Relaxed crystal structures

V6CoGa (Pm-3), relaxed in r2SCAN:
{"group": "Pm-3", "cell": {"a": 4.681}, "sites": [["V", "6f", 0.2428, 0, 0.5], ["Co", "1a", 0, 0, 0], ["Ga", "1b", 0.5, 0.5, 0.5]]}

V6CoGe (Pm-3), relaxed in r2SCAN:
{"group": "Pm-3", "cell": {"a": 4.683}, "sites": [["V", "6f", 0.2432, 0, 0.5], ["Co", "1a", 0, 0, 0], ["Ge", "1b", 0.5, 0.5, 0.5]]}

V2Sb (I4/mmm), relaxed in r2SCAN:
{"group": "I4/mmm", "cell": {"a": 4.138, "c": 12.77}, "sites": [["V", "4c", 0, 0.5, 0], ["V", "4e", 0, 0, 0.1283], ["Sb", "4e", 0, 0, 0.3515]]}

V2Sb (I4/mmm), no spin, relaxed in r2SCAN:
{"group": "I4/mmm", "cell": {"a": 4.081, "c": 12.454}, "sites": [["V", "4c", 0, 0.5, 0], ["V", "4e", 0, 0, 0.1205], ["Sb", "4e", 0, 0, 0.3494]]}

V2Sb (P4/nmm), relaxed in r2SCAN:
{"group": "P4/nmm", "origin": 2, "cell": {"a": 3.196, "c": 10.854}, "sites": [["V", "2c", 0.25, 0.25, 0.0662], ["V", "2c", 0.25, 0.25, 0.8156], ["Sb", "2c", 0.25, 0.25, 0.3427]]}

V2Sb (I4/mmm), relaxed in PBEsol:
{"group": "I4/mmm", "cell": {"a": 4.036, "c": 12.373}, "sites": [["V", "4c", 0, 0.5, 0], ["V", "4e", 0, 0, 0.1209], ["Sb", "4e", 0, 0, 0.348]]}
